Relaxed structures from a DFT study of the aqueous equilibrium [Al(C3H3O4)(H2O)4]²⁺ ⇌ [Al(C3H2O4)(H2O)4]⁺ + H⁺; ligand, in any protonation state: malonate

They can include metastable forms and fragments. Learned potentials proposed many of the starting structures.

A dissolved species (1 Al, 3 C, 13 H and 9 O atoms, charge +2, singlet), relaxed in B3LYP-D4 in a continuum of water:
26
pbc="F F F"
Al 0.777 -0.997 0.3
O 0.195 0.726 0.596
C -0.972 1.171 0.929
O -1.757 0.564 1.673
C -1.361 2.484 0.286
C -1.621 2.313 -1.195
O -2.024 3.441 -1.762
O -1.496 1.273 -1.825
H -0.545 3.216 0.399
H -2.263 2.904 0.752
O -0.4 -1.129 -1.218
O 2.048 -1.006 1.751
O -0.497 -1.707 1.533
O 1.35 -2.771 -0.13
O 2.171 -0.255 -0.796
H -2.188 3.299 -2.715
H -1.064 -1.838 -1.249
H -0.853 -0.281 -1.477
H 2.814 -0.407 1.735
H 1.729 -1.05 2.668
H -0.984 -2.521 1.323
H -1.156 -0.985 1.769
H 2.106 -3.172 0.332
H 1.339 -3.116 -1.039
H 2.603 -0.794 -1.48
H 2.051 0.64 -1.16

A dissolved species (1 Al, 3 C, 11 H and 8 O atoms, charge +2, singlet), relaxed in B3LYP-D4 in a continuum of water:
23
pbc="F F F"
Al 0.631 0.135 -0.393
O -0.258 0.476 1.265
C -1.398 0.118 1.605
O -1.89 0.466 2.758
C -2.285 -0.747 0.771
C -2.116 -0.618 -0.743
O -0.942 -0.311 -1.198
O -3.077 -0.846 -1.471
H -2.015 -1.79 1.029
H -3.334 -0.607 1.058
O 2.224 0.615 0.545
O 1.646 -0.174 -1.989
O 0.393 1.967 -0.912
O 0.938 -1.695 0.115
H -1.247 0.996 3.273
H 3.03 0.869 0.063
H 2.187 1.142 1.361
H 2.272 -0.916 -2.056
H 1.992 0.557 -2.529
H 1.142 2.583 -0.984
H -0.247 2.195 -1.607
H 1.8 -1.996 0.45
H 0.553 -2.418 -0.409

A dissolved species (1 Al, 3 C, 13 H and 9 O atoms, charge +2, singlet), relaxed in B3LYP-D4 in a continuum of water:
26
pbc="F F F"
Al 0.724 1.054 -0.191
O -0.011 -0.23 0.904
C 0.169 -1.507 0.973
O 1.248 -2.068 0.732
C -1.071 -2.304 1.316
C -2.087 -2.247 0.197
O -3.162 -2.975 0.462
O -1.964 -1.622 -0.847
H -0.827 -3.357 1.513
H -1.547 -1.889 2.22
O 1.35 2.403 -1.397
O 2.281 -0.015 -0.497
O -0.74 2.212 0.283
O -0.225 0.28 -1.672
O 1.71 1.942 1.208
H 2.145 -0.921 -0.085
H -3.795 -2.921 -0.281
H 1.422 2.245 -2.355
H 2.09 2.98 -1.139
H 2.612 -0.136 -1.403
H -1.563 1.813 0.612
H -0.984 2.959 -0.29
H -0.883 -0.425 -1.426
H -0.632 0.838 -2.355
H 1.232 2.362 1.943
H 2.51 1.529 1.575

A dissolved species (1 Al, 3 C, 13 H and 9 O atoms, charge +2, singlet), relaxed in B3LYP-D4 in a continuum of water:
26
pbc="F F F"
Al 0.061 0.786 0.992
O -0.921 -0.23 -0.187
C -1.078 -0.148 -1.466
O -1.076 0.919 -2.097
C -1.206 -1.476 -2.178
C 0.108 -2.226 -2.179
O 0.048 -3.335 -2.901
O 1.127 -1.88 -1.598
H -1.946 -2.111 -1.664
H -1.535 -1.343 -3.218
O -0.068 -0.654 2.264
O 1.658 0.079 0.191
O 0.017 2.297 -0.18
O -1.49 1.531 1.857
O 1.194 1.72 2.229
H 0.909 -3.797 -2.883
H 0.587 -0.734 2.977
H -0.255 -1.551 1.936
H 2.444 -0.136 0.719
H 1.517 -0.656 -0.465
H -0.399 2.025 -1.054
H 0.838 2.781 -0.367
H -1.757 1.254 2.75
H -1.708 2.473 1.758
H 0.827 2.437 2.774
H 2.102 1.975 1.991

A dissolved species with 12 outer waters (1 Al, 3 C, 37 H and 21 O atoms, charge +2, singlet), relaxed in B3LYP-D4 in a continuum of water:
62
pbc="F F F"
Al 0.349 -0.151 1.091
O -0.886 1.175 1.642
C -2.166 1.11 1.704
O -2.794 0.085 2.04
C -2.91 2.356 1.277
C -2.877 2.527 -0.23
O -3.54 3.58 -0.638
O -2.299 1.759 -0.998
H -2.443 3.248 1.724
H -3.96 2.322 1.599
O -0.637 -0.342 -0.543
O 1.42 0.084 2.651
O -0.672 -1.475 2.023
O 1.509 -1.482 0.437
O 1.361 1.269 0.278
H -3.502 3.686 -1.661
H -1.142 -1.194 -0.709
H -1.252 0.404 -0.751
H 2.377 0.308 2.487
H 1.44 -0.697 3.275
H -0.698 -2.411 1.692
H -1.601 -1.145 2.148
H 2.274 -1.845 0.963
H 1.636 -1.685 -0.531
H 1.825 1.091 -0.598
H 0.91 2.124 0.203
O -0.508 -2.589 -3.282
H -0.834 -1.936 -3.92
H -1.154 -2.569 -2.539
O -2.026 -2.537 -0.973
H -2.893 -2.204 -0.627
H -1.679 -3.159 -0.297
O 1.769 -2.106 4.142
H 1.016 -2.713 4.073
H 2.417 -2.427 3.477
O -0.773 -3.979 1.06
H -1.229 -4.646 1.597
H 0.086 -4.37 0.833
O -4.237 -1.321 0.056
H -3.844 -0.804 0.792
H -4.921 -1.869 0.469
O 4.892 0.967 -0.292
H 4.142 0.882 -0.925
H 5.225 1.869 -0.414
O 2.655 0.67 -1.916
H 2.377 -0.251 -2.15
H 2.526 1.212 -2.709
O 4.049 0.361 2.199
H 4.367 0.655 1.303
H 4.626 0.788 2.85
O 3.51 -2.295 1.991
H 3.918 -1.403 2.113
H 4.214 -2.882 1.676
O -3.514 3.94 -3.187
H -3.103 3.189 -3.643
H -2.956 4.727 -3.416
O -2.072 6.19 -3.732
H -1.196 6.199 -3.314
H -1.894 6.328 -4.676
O 1.841 -1.901 -2.159
H 0.988 -2.149 -2.612
H 2.494 -2.568 -2.421

A dissolved species with 12 outer waters (1 Al, 3 C, 35 H and 20 O atoms, charge +2, singlet), relaxed in B3LYP-D4 in a continuum of water:
59
pbc="F F F"
Al -0.002 0.046 0.27
O -0.949 0.664 1.799
C -2.098 0.401 2.209
O -2.61 1.039 3.202
C -2.929 -0.677 1.586
C -2.764 -0.85 0.08
O -1.624 -0.577 -0.459
O -3.719 -1.292 -0.567
H -2.594 -1.629 2.04
H -3.987 -0.55 1.84
O 1.518 0.75 1.141
O 1.081 -0.444 -1.195
O -0.314 1.776 -0.545
O 0.269 -1.683 1.035
H -1.962 1.83 3.509
H 2.442 0.491 0.89
H 1.507 1.11 2.067
H 0.992 -1.332 -1.652
H 1.381 0.219 -1.875
H 0.515 2.34 -0.617
H -0.68 1.747 -1.472
H 1.213 -1.954 1.24
H -0.146 -2.456 0.564
O 2.771 -2.424 1.447
H 3.016 -2.544 2.377
H 3.31 -1.663 1.133
O 1.781 1.398 -3.018
H 0.856 1.573 -3.315
H 2.287 1.153 -3.807
O -1.497 -1.06 -3.208
H -1.64 -0.984 -2.239
H -0.706 -1.628 -3.266
O 0.737 -2.741 -2.417
H 1.53 -3.225 -2.692
H 0.311 -3.281 -1.705
O 1.443 1.768 3.629
H 2.185 2.365 3.819
H 1.514 1.065 4.296
O -0.676 -3.791 -0.345
H -1.57 -3.819 -0.784
H -0.535 -4.668 0.042
O 3.961 -0.098 0.452
H 4.742 0.299 0.87
H 4.14 -0.082 -0.502
O -0.924 1.586 -3.156
H -1.173 0.637 -3.314
H -1.558 2.13 -3.646
O 1.875 3.216 -0.956
H 2.099 2.674 -1.746
H 2.56 3.008 -0.303
O -3.036 -3.741 -1.666
H -2.821 -3.678 -2.61
H -3.354 -2.843 -1.422
O -1.103 2.965 3.743
H -1.166 3.387 2.847
H -0.19 2.596 3.777
O -1.482 3.793 1.175
H -1.081 4.605 0.832
H -1.147 3.08 0.592
